Relaxed point defects in OC35Al2Si34 (Pm)

Each is one defect in a periodic cell, named by the atoms that it adds and removes. Nearby atoms may have rearranged, and its site needn't be the most stable one. Unless it was free, the lattice is the bulk crystal's, which may come from another functional.

One C vacancy (Al4C69O2Si68, charge +2), relaxed in r2SCAN:
143
Lattice="-10.6908 0 0.0042 -5.3454 9.259 0.0021 0.0059 0 -15.1128" pbc="T T T"
C -8.034 1.589 -15.074
C -2.69 1.589 -15.076
C -10.7 6.194 -15.106
C -13.381 7.667 -15.072
C -8.034 7.668 -15.073
Si -8.145 4.631 -13.252
Al -5.32 0.004 -13.158
Si -2.662 1.546 -13.208
Si -8.021 1.556 -13.206
Si -5.288 3.012 -13.247
Si -10.712 3.093 -13.207
Si -13.355 4.63 -13.22
Si -10.71 6.165 -13.207
Si -5.29 6.244 -13.244
Si -13.353 7.712 -13.204
Si -8.02 7.704 -13.205
Al -16.012 9.253 -13.155
C -8.82 0.001 -12.58
C -3.475 0 -12.582
C -11.608 1.608 -12.586
C -6.269 1.643 -12.58
C -8.914 3.096 -12.573
C -3.573 3.115 -12.576
C -11.584 4.629 -12.595
C -3.572 6.146 -12.575
C -8.911 6.167 -12.57
C -6.272 7.615 -12.577
C -11.6 7.654 -12.586
Si -8.887 0.006 -10.708
Si -6.225 1.545 -10.698
Si -0.89 1.55 -10.709
Si -8.925 3.093 -10.685
Si -3.559 3.079 -10.689
Si -11.587 4.63 -10.695
Si -14.249 6.182 -10.685
Si -8.924 6.168 -10.683
Si -11.579 7.711 -10.705
Si -6.226 7.716 -10.695
Si -8.887 9.256 -10.708
Si -6.24 4.631 -10.529
C -7.112 0.004 -10.073
C -9.796 1.544 -10.078
C -4.447 1.54 -10.078
C -7.133 3.084 -10.073
C -1.784 3.09 -10.07
C -9.805 4.63 -10.064
C -4.45 4.631 -10.078
C -12.473 6.17 -10.067
C -7.133 6.175 -10.071
C -15.138 7.72 -10.074
C -9.794 7.716 -10.077
C -7.113 9.256 -10.073
Si -7.116 0.001 -8.186
Si -1.771 0.001 -8.188
Si -9.797 1.544 -8.186
Si -4.447 1.538 -8.186
Si -7.124 3.089 -8.155
Si -1.778 3.086 -8.183
Si -9.802 4.63 -8.177
Si -4.452 4.631 -8.159
Si -12.469 6.175 -8.179
Si -7.124 6.171 -8.154
Si -15.138 7.723 -8.181
Si -9.797 7.716 -8.186
C -10.685 0.002 -7.558
C -8.014 1.543 -7.56
C -2.667 1.541 -7.561
C -10.687 3.088 -7.558
C -5.338 3.086 -7.558
C -2.669 4.63 -7.556
C -10.686 6.171 -7.558
C -5.338 6.174 -7.557
C -13.358 7.718 -7.557
C -8.015 7.717 -7.559
C -10.684 9.258 -7.559
C -8.018 4.629 -7.546
Si -10.686 0.002 -5.675
Si -5.341 0 -5.677
Si -8.011 1.544 -5.67
Si -2.665 1.542 -5.675
Si -10.686 3.088 -5.674
Si -5.339 3.087 -5.669
Si -13.359 4.63 -5.661
Si -8.013 4.63 -5.657
Si -10.686 6.172 -5.674
Si -5.339 6.173 -5.669
Si -13.355 7.719 -5.671
Si -8.011 7.716 -5.669
C -11.571 1.551 -5.051
C -6.225 1.55 -5.052
C -11.57 7.708 -5.051
C -6.225 7.709 -5.052
C -8.909 0.001 -5.047
C -3.564 -0.001 -5.049
C -8.907 3.084 -5.034
C -3.559 3.083 -5.038
C -11.576 4.629 -5.037
C -6.23 4.63 -5.037
C -14.249 6.176 -5.034
C -8.907 6.175 -5.034
Si -8.88 0.001 -3.17
Si -6.238 1.538 -3.174
Si -0.892 1.538 -3.177
Si -8.9 3.089 -3.156
Si -3.553 3.09 -3.16
Si -11.582 4.629 -3.154
Si -6.234 4.63 -3.155
Si -14.243 6.169 -3.155
Si -8.9 6.169 -3.156
Si -11.582 7.721 -3.173
Si -6.237 7.721 -3.174
Si -8.88 9.258 -3.17
C -7.102 -0.001 -2.603
C -1.757 -0.001 -2.605
C -9.797 1.529 -2.512
C -4.453 1.532 -2.514
C -12.468 3.083 -2.519
C -7.122 3.084 -2.518
C -9.795 4.628 -2.515
C -4.451 4.629 -2.521
C -12.467 6.175 -2.518
C -7.122 6.174 -2.518
C -15.143 7.725 -2.509
C -9.797 7.727 -2.511
Al -1.809 0 -0.673
Si -9.733 1.617 -0.666
Si -4.382 1.604 -0.669
Si -9.734 7.641 -0.666
Si -15.074 7.653 -0.664
Al -12.499 9.257 -0.669
Si -7.147 3.081 -0.64
Si -1.8 3.089 -0.64
Si -9.812 4.629 -0.639
Si -4.439 4.629 -0.649
Si -12.489 6.169 -0.635
Si -7.147 6.177 -0.639
O -5.24 0.007 -0.072
O -15.931 9.249 -0.068
C -10.708 3.063 0.006
C -5.363 3.076 -0.004
C -8.008 4.628 0.003
C -2.674 4.629 -0.003
C -5.364 6.181 -0.001

One C vacancy (Al4C69O2Si68, charge -2), loosely relaxed in r2SCAN:
143
Lattice="-10.6908 0 0.0042 -5.3454 9.259 0.0021 0.0059 0 -15.1128" pbc="T T T"
C -8.149 1.662 -15.1
C -13.312 4.576 -15.091
C -5.322 6.117 -15.107
C -13.367 7.646 -15.069
C -8.029 7.662 -15.074
O -5.336 8.902 -15.07
C -2.697 1.537 -15.028
Si -2.692 1.526 -13.176
Si -8.086 1.576 -13.235
Si -10.885 3.117 -13.226
Si -5.372 3.076 -13.207
Si -8.051 4.621 -13.232
Si -2.698 4.631 -13.202
Si -10.714 6.139 -13.196
Si -5.372 6.149 -13.202
Si -13.371 7.693 -13.197
Si -8.027 7.688 -13.195
Al -5.348 9.222 -13.208
Al -10.704 9.253 -13.173
C -6.311 1.605 -12.611
C -0.95 1.562 -12.565
C -9.009 3.108 -12.631
C -3.597 3.086 -12.574
C -6.265 4.61 -12.598
C -8.939 6.148 -12.581
C -3.602 6.159 -12.572
C -11.617 7.634 -12.591
C -6.283 7.624 -12.57
C -8.861 9.234 -12.565
C -14.191 9.253 -12.589
C -11.64 4.665 -12.52
Si -6.262 1.545 -10.737
Si -0.904 1.536 -10.719
Si -8.955 3.094 -10.735
Si -3.58 3.086 -10.702
Si -11.607 4.64 -10.673
Si -6.255 4.623 -10.712
Si -8.923 6.164 -10.705
Si -3.582 6.17 -10.698
Si -11.593 7.7 -10.718
Si -6.252 7.702 -10.719
Si -8.91 9.249 -10.711
Si -14.253 9.258 -10.732
C -9.808 1.54 -10.083
C -4.473 1.538 -10.082
C -7.155 3.086 -10.085
C -1.798 3.084 -10.06
C -9.818 4.631 -10.061
C -4.472 4.626 -10.064
C -7.14 6.163 -10.065
C -9.81 7.708 -10.07
C -4.465 7.719 -10.077
C -12.474 9.252 -10.076
C -7.133 9.251 -10.061
C -12.497 6.178 -10.039
Si -7.12 -0.001 -8.199
Si -1.777 0.005 -8.195
Si -9.796 1.548 -8.202
Si -4.456 1.543 -8.198
Si -7.129 3.089 -8.199
Si -1.782 3.089 -8.186
Si -9.796 4.634 -8.188
Si -4.453 4.632 -8.187
Si -12.474 6.178 -8.171
Si -7.122 6.178 -8.193
Si -15.142 7.724 -8.192
Si -9.795 7.718 -8.191
C -10.684 0.007 -7.56
C -5.34 0 -7.556
C -8.01 1.542 -7.568
C -2.674 1.547 -7.556
C -10.685 3.092 -7.563
C -5.34 3.089 -7.557
C -8.008 4.638 -7.564
C -10.685 6.175 -7.551
C -5.337 6.177 -7.558
C -8.009 7.723 -7.56
C -2.673 4.632 -7.542
C -13.36 7.721 -7.547
Si -10.672 0.016 -5.674
Si -5.326 0.006 -5.669
Si -7.997 1.551 -5.682
Si -2.652 1.553 -5.668
Si -10.671 3.098 -5.681
Si -5.321 3.094 -5.664
Si -7.989 4.649 -5.686
Si -10.668 6.18 -5.668
Si -5.322 6.184 -5.672
Si -13.345 7.725 -5.663
Si -7.991 7.735 -5.68
Si -13.342 4.634 -5.65
C -11.561 1.563 -5.056
C -8.875 3.109 -5.088
C -8.875 6.2 -5.062
C -6.205 7.722 -5.052
C -8.893 0.006 -5.049
C -3.547 0.009 -5.038
C -6.21 1.556 -5.047
C -3.535 3.089 -5.011
C -11.559 4.637 -5.034
C -6.209 4.641 -5.04
C -14.235 6.181 -5.024
C -11.557 7.715 -5.039
Si -8.865 0.032 -3.152
Si -11.537 1.562 -3.156
Si -6.211 1.551 -3.155
Si -8.863 3.12 -3.213
Si -8.86 6.201 -3.181
Si -6.201 7.742 -3.159
Si -3.499 0.015 -3.142
Si -3.493 3.097 -3.098
Si -11.541 4.634 -3.135
Si -6.2 4.641 -3.144
Si -14.22 6.181 -3.129
Si -11.564 7.729 -3.146
C -7.083 0.013 -2.591
C -1.719 0.018 -2.589
C -9.738 1.589 -2.619
C -9.739 4.685 -2.61
C -4.42 1.538 -2.496
C -7.097 3.102 -2.531
C -4.419 4.63 -2.507
C -12.443 6.177 -2.508
C -7.088 6.194 -2.526
C -15.114 7.737 -2.492
C -9.77 7.735 -2.511
C -12.387 3.094 -2.442
Si -9.889 2.079 -0.791
Si -9.695 4.562 -0.722
Si -9.713 7.583 -0.657
Al -7.243 0.04 -0.65
Al -1.714 0.003 -0.625
Si -4.371 1.588 -0.629
Si -7.146 3.095 -0.626
Si -4.408 4.581 -0.615
Si -12.475 6.131 -0.606
Si -7.107 6.174 -0.622
Si -4.41 7.614 -0.612
Si -12.264 2.955 -0.408
O -5.276 0.016 -0.062
C -5.354 3.033 0.001
C -7.96 4.657 -0.006
C -10.686 6.123 -0.001

One C vacancy (Al4C69O2Si68, charge -1, atomic moments summing to 0.5 μB), loosely relaxed in r2SCAN:
143
Lattice="-10.6908 0 0.0042 -5.3454 9.259 0.0021 0.0059 0 -15.1128" pbc="T T T"
C -2.724 1.526 -15.069
C -8.174 1.704 -15.053
C -7.941 4.678 -15.104
C -5.31 6.126 -15.106
C -13.38 7.649 -15.069
C -8.039 7.655 -15.074
O -5.358 8.947 -15.084
Si -2.665 1.525 -13.198
Si -8.026 1.557 -13.197
Si -5.347 3.065 -13.203
Si -8.004 4.625 -13.209
Si -2.654 4.59 -13.221
Si -10.679 6.131 -13.21
Si -5.335 6.133 -13.199
Si -13.347 7.68 -13.195
Si -7.999 7.677 -13.196
Al -10.669 9.232 -13.165
Al -5.319 9.202 -13.213
Si -10.649 3.015 -13.13
C -6.26 1.583 -12.6
C -0.916 1.552 -12.582
C -3.568 3.071 -12.586
C -11.561 4.586 -12.612
C -6.226 4.6 -12.59
C -8.913 6.142 -12.576
C -3.554 6.128 -12.587
C -11.592 7.613 -12.593
C -6.252 7.606 -12.574
C -14.164 9.24 -12.582
C -8.82 9.231 -12.577
C -8.887 3.095 -12.539
Si -6.232 1.532 -10.723
Si -0.885 1.523 -10.713
Si -8.898 3.082 -10.675
Si -3.559 3.075 -10.706
Si -11.569 4.607 -10.702
Si -6.23 4.613 -10.701
Si -8.903 6.157 -10.698
Si -3.554 6.151 -10.707
Si -11.57 7.691 -10.72
Si -6.227 7.686 -10.718
Si -14.231 9.243 -10.722
Si -8.884 9.243 -10.716
C -9.788 1.528 -10.075
C -4.446 1.529 -10.083
C -7.115 3.074 -10.057
C -1.776 3.073 -10.073
C -9.795 4.621 -10.057
C -4.448 4.616 -10.068
C -12.464 6.153 -10.067
C -7.122 6.152 -10.062
C -9.789 7.705 -10.075
C -4.441 7.7 -10.081
C -12.454 9.242 -10.072
C -7.109 9.238 -10.069
Si -9.792 1.538 -8.192
Si -4.448 1.541 -8.198
Si -12.465 3.087 -8.187
Si -7.119 3.084 -8.182
Si -9.795 4.633 -8.182
Si -4.448 4.628 -8.189
Si -12.465 6.171 -8.182
Si -7.119 6.17 -8.188
Si -15.135 7.714 -8.192
Si -9.791 7.719 -8.193
Si -12.461 9.256 -8.191
Si -7.113 9.257 -8.196
C -5.337 0.002 -7.558
C -8.01 1.539 -7.556
C -2.666 1.543 -7.566
C -10.682 3.088 -7.562
C -5.337 3.087 -7.558
C -8.011 4.632 -7.554
C -10.683 6.177 -7.554
C -5.336 6.171 -7.559
C -8.007 7.72 -7.564
C -16.025 9.257 -7.556
C -13.359 4.63 -7.548
C -13.358 7.719 -7.545
Si -10.684 0.015 -5.674
Si -5.34 0.013 -5.672
Si -8.015 1.555 -5.668
Si -2.665 1.555 -5.682
Si -10.683 3.1 -5.68
Si -5.342 3.097 -5.677
Si -13.358 4.642 -5.663
Si -8.009 4.648 -5.674
Si -10.684 6.191 -5.672
Si -5.337 6.183 -5.674
Si -8.003 7.737 -5.684
Si -13.363 7.737 -5.65
C -11.573 1.563 -5.064
C -8.9 3.106 -5.057
C -8.894 6.206 -5.059
C -6.22 7.722 -5.053
C -8.921 0.028 -5.012
C -3.56 0.015 -5.049
C -6.228 1.563 -5.047
C -3.564 3.095 -5.046
C -11.574 4.644 -5.044
C -6.229 4.641 -5.039
C -14.251 6.187 -5.025
C -11.574 7.727 -5.035
Si -3.528 0.022 -3.161
Si -11.578 1.562 -3.178
Si -6.249 1.56 -3.158
Si -8.908 3.132 -3.172
Si -3.566 3.102 -3.163
Si -11.573 4.655 -3.158
Si -8.887 6.22 -3.182
Si -6.227 7.745 -3.164
Si -8.924 0.07 -3.095
Si -6.235 4.648 -3.148
Si -14.249 6.194 -3.135
Si -11.596 7.75 -3.144
C -7.127 0.034 -2.575
C -1.751 0.021 -2.599
C -1.789 3.098 -2.562
C -9.774 4.706 -2.597
C -4.457 1.543 -2.516
C -9.838 1.65 -2.482
C -7.13 3.11 -2.519
C -4.449 4.637 -2.52
C -12.469 6.189 -2.514
C -7.114 6.201 -2.524
C -15.146 7.748 -2.483
C -9.799 7.754 -2.511
Si -4.413 1.574 -0.651
Si -1.778 2.946 -0.681
Si -9.679 4.642 -0.714
Si -9.731 7.623 -0.657
Al -7.3 0.065 -0.639
Si -9.978 2.297 -0.567
Si -7.158 3.108 -0.616
Si -4.425 4.579 -0.633
Si -12.473 6.148 -0.622
Si -7.102 6.183 -0.622
Si -4.426 7.636 -0.612
Al -7.091 9.228 -0.639
O -10.621 9.256 -0.069
C -5.36 3.03 0.001
C -13.293 4.557 -0.004
C -10.69 6.148 -0.004

One Al vacancy (Al3C70O2Si68, charge -3), relaxed in r2SCAN:
143
Lattice="-10.6908 0 0.0042 -5.3454 9.259 0.0021 0.0059 0 -15.1128" pbc="T T T"
C -2.679 1.595 -15.081
C -10.696 6.211 -15.107
C -8.021 7.664 -15.078
C -8.071 1.63 -15.048
C -13.414 7.626 -15.048
Al -5.354 0 -13.251
Al -10.656 0.002 -13.174
Si -8.013 1.55 -13.249
Si -2.668 1.555 -13.209
Si -10.692 3.095 -13.21
Si -5.358 3.083 -13.212
Si -8.028 4.623 -13.222
Si -2.682 4.637 -13.224
Si -10.702 6.177 -13.209
Si -5.346 6.165 -13.21
Si -13.357 7.709 -13.246
Si -8.011 7.704 -13.206
C -8.82 -0.001 -12.576
C -3.491 -0.001 -12.587
C -11.604 1.609 -12.589
C -6.261 1.606 -12.593
C -8.924 3.1 -12.566
C -3.578 3.098 -12.585
C -11.587 4.632 -12.597
C -6.242 4.627 -12.599
C -8.922 6.162 -12.582
C -3.578 6.16 -12.568
C -11.605 7.653 -12.59
C -6.256 7.651 -12.591
Si -8.889 0 -10.73
Si -3.551 0 -10.735
Si -11.579 1.55 -10.723
Si -6.238 1.547 -10.736
Si -8.914 3.092 -10.707
Si -3.568 3.089 -10.712
Si -11.585 4.633 -10.711
Si -6.239 4.626 -10.713
Si -8.913 6.171 -10.709
Si -3.568 6.168 -10.709
Si -11.583 7.713 -10.733
Si -6.233 7.71 -10.725
C -7.116 0 -10.07
C -1.774 -0.001 -10.076
C -9.797 1.542 -10.074
C -4.453 1.541 -10.081
C -7.13 3.088 -10.066
C -1.784 3.089 -10.069
C -9.805 4.633 -10.062
C -4.459 4.626 -10.064
C -12.475 6.171 -10.064
C -7.129 6.168 -10.067
C -9.798 7.717 -10.078
C -4.451 7.716 -10.075
Si -7.122 0 -8.194
Si -1.777 0 -8.2
Si -9.798 1.541 -8.194
Si -4.455 1.542 -8.199
Si -7.126 3.086 -8.188
Si -1.78 3.087 -8.19
Si -9.8 4.631 -8.188
Si -4.454 4.628 -8.19
Si -12.471 6.173 -8.186
Si -7.125 6.171 -8.188
Si -9.8 7.718 -8.196
Si -4.452 7.717 -8.195
C -5.344 0 -7.559
C -8.017 1.542 -7.555
C -2.672 1.542 -7.559
C -10.687 3.087 -7.554
C -5.341 3.088 -7.561
C -10.686 6.169 -7.559
C -5.342 6.17 -7.556
C -13.362 7.716 -7.553
C -8.018 7.715 -7.557
C -5.347 9.258 -7.562
C -8.018 4.629 -7.547
C -2.672 4.628 -7.549
Si -10.686 0 -5.671
Si -5.353 0 -5.665
Si -8.011 1.535 -5.658
Si -2.67 1.542 -5.669
Si -10.686 3.087 -5.666
Si -5.345 3.084 -5.671
Si -13.36 4.631 -5.655
Si -8.015 4.628 -5.657
Si -10.69 6.175 -5.669
Si -5.341 6.171 -5.667
Si -13.356 7.724 -5.656
Si -8.015 7.717 -5.666
C -6.222 1.562 -5.053
C -11.567 7.696 -5.051
C -6.23 7.707 -5.05
C -8.928 -0.001 -5.045
C -3.568 -0.001 -5.046
C -11.575 1.551 -5.048
C -8.908 3.084 -5.031
C -3.563 3.084 -5.035
C -11.577 4.628 -5.034
C -6.232 4.629 -5.035
C -8.908 6.174 -5.032
C -3.562 6.173 -5.032
Si -3.545 -0.001 -3.153
Si -11.575 1.539 -3.152
Si -6.23 7.719 -3.154
Si -8.837 0 -3.119
Si -6.266 1.493 -3.126
Si -8.899 3.08 -3.132
Si -3.564 3.08 -3.138
Si -11.587 4.639 -3.133
Si -6.242 4.619 -3.134
Si -14.243 6.176 -3.13
Si -8.909 6.177 -3.135
Si -11.61 7.764 -3.124
C -12.456 9.257 -2.651
C -7.104 9.258 -2.6
C -9.802 1.533 -2.508
C -4.451 1.526 -2.508
C -7.125 3.081 -2.516
C -1.78 3.084 -2.522
C -9.801 4.63 -2.514
C -4.456 4.626 -2.515
C -12.47 6.176 -2.514
C -7.126 6.174 -2.52
C -15.146 7.723 -2.507
C -9.796 7.729 -2.505
Al -1.788 0.001 -0.65
Si -9.685 1.612 -0.639
Si -4.41 1.552 -0.637
Si -7.168 3.025 -0.608
Si -1.802 3.094 -0.618
Si -9.799 4.638 -0.616
Si -4.454 4.621 -0.617
Si -12.509 6.233 -0.606
Si -7.146 6.165 -0.615
Si -15.025 7.637 -0.642
Si -9.754 7.707 -0.634
O -10.603 0.011 -0.062
C -5.36 3.047 0.003
C -10.721 3.073 0
C -8.018 4.631 -0.003
C -2.672 4.626 -0.005
C -5.375 6.188 0
O -10.365 9.257 -0.023

One Al vacancy (Al3C70O2Si68, charge -2, atomic moments summing to 0.5 μB), loosely relaxed in r2SCAN:
143
Lattice="-10.6908 0 0.0042 -5.3454 9.259 0.0021 0.0059 0 -15.1128" pbc="T T T"
C -8.059 1.618 -15.085
C -2.675 1.596 -15.078
C -5.354 3.05 -15.109
C -10.691 6.205 -15.104
C -13.403 7.627 -15.072
C -8.012 7.663 -15.074
Si -8.001 1.54 -13.262
Si -13.346 7.709 -13.258
Al -10.656 0.002 -13.17
Si -2.666 1.554 -13.204
Si -10.689 3.092 -13.208
Si -5.355 3.082 -13.208
Si -8.023 4.621 -13.219
Si -2.679 4.632 -13.219
Si -10.694 6.172 -13.204
Si -5.344 6.163 -13.206
Si -8.007 7.702 -13.2
Al -10.688 9.255 -13.243
C -11.602 1.609 -12.588
C -6.258 1.6 -12.599
C -8.918 3.091 -12.577
C -3.576 3.095 -12.582
C -11.582 4.628 -12.596
C -6.238 4.624 -12.597
C -8.914 6.158 -12.579
C -3.572 6.161 -12.578
C -11.599 7.648 -12.595
C -6.252 7.649 -12.59
C -14.16 9.256 -12.587
C -8.83 9.256 -12.58
Si -11.579 1.548 -10.722
Si -6.236 1.544 -10.737
Si -8.909 3.086 -10.71
Si -3.567 3.088 -10.708
Si -11.582 4.63 -10.71
Si -6.237 4.626 -10.711
Si -8.91 6.168 -10.706
Si -3.563 6.17 -10.715
Si -11.581 7.711 -10.735
Si -6.232 7.709 -10.724
Si -14.23 9.258 -10.734
Si -8.895 9.257 -10.728
C -9.795 1.538 -10.078
C -4.453 1.54 -10.079
C -7.127 3.085 -10.066
C -1.783 3.088 -10.069
C -9.802 4.628 -10.063
C -4.456 4.628 -10.066
C -12.472 6.169 -10.065
C -7.127 6.168 -10.067
C -15.139 7.717 -10.076
C -9.797 7.714 -10.077
C -12.46 9.256 -10.069
C -7.117 9.257 -10.072
Si -7.121 0 -8.196
Si -1.779 0 -8.199
Si -9.796 1.54 -8.198
Si -4.456 1.542 -8.198
Si -7.126 3.085 -8.189
Si -1.781 3.088 -8.191
Si -9.799 4.628 -8.187
Si -4.454 4.631 -8.191
Si -12.471 6.174 -8.189
Si -7.126 6.172 -8.189
Si -15.141 7.719 -8.197
Si -9.801 7.718 -8.196
C -5.344 -0.001 -7.553
C -0.001 -0.001 -7.563
C -8.017 1.541 -7.552
C -2.674 1.543 -7.558
C -10.688 3.085 -7.555
C -5.343 3.088 -7.556
C -10.689 6.171 -7.553
C -5.342 6.174 -7.559
C -13.362 7.716 -7.551
C -8.019 7.715 -7.555
C -8.018 4.629 -7.546
C -2.673 4.629 -7.549
Si -5.35 0.002 -5.666
Si -0.007 0.002 -5.679
Si -8.016 1.541 -5.662
Si -2.674 1.545 -5.671
Si -10.689 3.088 -5.67
Si -5.345 3.091 -5.67
Si -8.017 4.629 -5.659
Si -2.672 4.632 -5.662
Si -10.689 6.17 -5.666
Si -5.344 6.174 -5.674
Si -13.362 7.722 -5.662
Si -8.019 7.717 -5.668
C -8.925 0.001 -5.042
C -3.571 0.001 -5.042
C -11.581 1.552 -5.046
C -6.23 1.554 -5.04
C -8.911 3.084 -5.029
C -3.567 3.085 -5.03
C -11.581 4.628 -5.03
C -6.234 4.633 -5.033
C -8.911 6.175 -5.026
C -3.566 6.176 -5.035
C -11.576 7.708 -5.038
C -6.234 7.709 -5.048
Si -3.547 0.002 -3.151
Si -0.901 1.546 -3.159
Si -6.244 7.72 -3.155
Si -8.918 0.005 -3.132
Si -6.241 1.557 -3.127
Si -8.905 3.088 -3.135
Si -3.565 3.088 -3.135
Si -11.587 4.631 -3.133
Si -6.243 4.632 -3.137
Si -14.25 6.174 -3.137
Si -8.908 6.173 -3.131
Si -11.584 7.707 -3.122
C -7.131 0.005 -2.729
C -1.765 0.002 -2.597
C -9.818 1.539 -2.507
C -4.455 1.529 -2.496
C -7.129 3.095 -2.511
C -1.788 3.086 -2.516
C -9.803 4.629 -2.509
C -4.459 4.631 -2.513
C -12.476 6.168 -2.51
C -7.129 6.177 -2.514
C -9.798 7.73 -2.492
C -4.466 7.721 -2.511
Al -1.786 0.003 -0.642
Si -9.694 1.615 -0.64
Si -4.405 1.555 -0.62
Si -7.163 3.038 -0.605
Si -1.802 3.097 -0.612
Si -9.794 4.635 -0.61
Si -4.452 4.622 -0.613
Si -12.504 6.22 -0.599
Si -7.14 6.168 -0.609
Si -15.025 7.634 -0.639
Si -9.744 7.702 -0.616
O -10.596 0.016 -0.068
C -10.719 3.071 0
C -8.013 4.632 -0.002
C -2.673 4.623 -0.002
C -5.369 6.188 0.003
O -10.368 9.256 -0.027

One Si vacancy (Al4C70O2Si67, charge -4), loosely relaxed in r2SCAN:
143
Lattice="-10.6908 0 0.0042 -5.3454 9.259 0.0021 0.0059 0 -15.1128" pbc="T T T"
C -8.017 1.641 -15.085
C -2.724 1.562 -15.075
C -7.872 4.628 -15.062
C -8.018 7.62 -15.086
C -13.415 7.699 -15.07
C -10.825 2.917 -15.025
C -10.821 6.341 -15.024
Si -8.03 4.631 -13.279
Al -5.346 0.005 -13.224
Si -2.671 1.548 -13.209
Si -8.025 1.584 -13.217
Si -10.71 3.082 -13.227
Si -5.358 3.106 -13.212
Si -2.672 4.633 -13.224
Si -10.709 6.179 -13.227
Si -5.359 6.156 -13.211
Si -13.361 7.714 -13.203
Si -8.025 7.678 -13.217
Al -5.344 9.258 -13.222
C -8.839 0.015 -12.59
C -6.269 1.62 -12.584
C -0.933 1.598 -12.56
C -8.934 3.105 -12.582
C -3.577 3.099 -12.58
C -11.59 4.63 -12.585
C -6.241 4.63 -12.566
C -8.933 6.156 -12.581
C -3.578 6.164 -12.58
C -6.268 7.642 -12.584
C -11.622 7.662 -12.556
C -8.839 9.245 -12.591
Si -8.896 0.01 -10.734
Si -0.9 1.545 -10.723
Si -6.24 1.555 -10.732
Si -8.915 3.094 -10.722
Si -3.567 3.093 -10.711
Si -11.589 4.631 -10.716
Si -6.237 4.631 -10.71
Si -8.915 6.166 -10.722
Si -3.566 6.171 -10.711
Si -11.591 7.716 -10.719
Si -6.241 7.707 -10.731
Si -8.898 9.251 -10.736
C -7.12 0.006 -10.066
C -9.801 1.546 -10.075
C -4.451 1.54 -10.081
C -7.132 3.091 -10.064
C -1.787 3.09 -10.059
C -9.807 4.629 -10.067
C -4.456 4.632 -10.059
C -12.478 6.17 -10.055
C -7.132 6.169 -10.064
C -15.143 7.721 -10.076
C -9.801 7.714 -10.075
C -7.122 9.255 -10.066
Si -7.117 0.002 -8.198
Si -1.773 0 -8.2
Si -9.791 1.546 -8.198
Si -4.449 1.54 -8.199
Si -7.122 3.086 -8.194
Si -1.781 3.092 -8.188
Si -9.796 4.63 -8.195
Si -4.451 4.631 -8.191
Si -12.471 6.17 -8.184
Si -7.123 6.175 -8.194
Si -15.139 7.722 -8.194
Si -9.792 7.714 -8.198
C -10.683 0.005 -7.555
C -8.008 1.536 -7.563
C -2.667 1.542 -7.555
C -10.686 3.088 -7.561
C -5.337 3.085 -7.559
C -8.011 4.63 -7.565
C -10.686 6.17 -7.56
C -5.338 6.176 -7.559
C -8.009 7.723 -7.563
C -10.681 9.255 -7.555
C -2.678 4.63 -7.549
C -13.357 7.718 -7.549
Si -10.678 0.006 -5.664
Si -8.002 1.543 -5.676
Si -2.659 1.543 -5.661
Si -10.675 3.099 -5.668
Si -5.336 3.087 -5.671
Si -13.354 4.631 -5.657
Si -8.006 4.631 -5.68
Si -10.675 6.163 -5.668
Si -5.336 6.175 -5.67
Si -13.35 7.719 -5.656
Si -8.003 7.718 -5.677
Si -10.678 9.255 -5.664
C -6.216 1.546 -5.052
C -8.879 3.072 -5.08
C -11.593 4.63 -5.051
C -8.88 6.188 -5.079
C -6.217 7.715 -5.052
C -8.901 0.003 -5.035
C -11.563 1.555 -5.042
C -3.558 3.083 -5.034
C -6.221 4.63 -5.045
C -14.249 6.178 -5.029
C -11.562 7.705 -5.043
C -8.9 9.257 -5.035
Si -8.896 3.157 -3.17
Si -8.898 6.104 -3.17
Si -8.873 0.019 -3.127
Si -6.229 1.546 -3.15
Si -11.565 1.554 -3.136
Si -3.542 3.085 -3.132
Si -11.517 4.631 -3.117
Si -6.224 4.63 -3.14
Si -14.233 6.177 -3.127
Si -11.565 7.708 -3.137
Si -6.229 7.714 -3.149
Si -8.874 9.243 -3.128
C -9.78 4.629 -2.694
C -7.088 -0.001 -2.59
C -1.743 0.002 -2.592
C -4.445 1.526 -2.503
C -9.77 1.574 -2.532
C -12.463 3.085 -2.513
C -7.104 3.09 -2.529
C -4.438 4.63 -2.52
C -12.464 6.175 -2.512
C -7.105 6.169 -2.53
C -15.136 7.735 -2.497
C -9.77 7.687 -2.533
Si -9.639 1.991 -0.719
Si -9.641 7.275 -0.718
Al -7.141 0.031 -0.627
Si -4.433 1.6 -0.613
Si -1.788 3.069 -0.607
Si -7.122 3.162 -0.601
Si -4.438 4.631 -0.613
Si -7.123 6.097 -0.602
Si -12.478 6.192 -0.601
Si -4.433 7.661 -0.612
Al -7.138 9.231 -0.628
O -5.372 0.262 0
C -5.319 3.089 -0.003
C -2.673 4.631 -0.003
C -5.324 6.171 -0.001
O -5.369 9 0.001
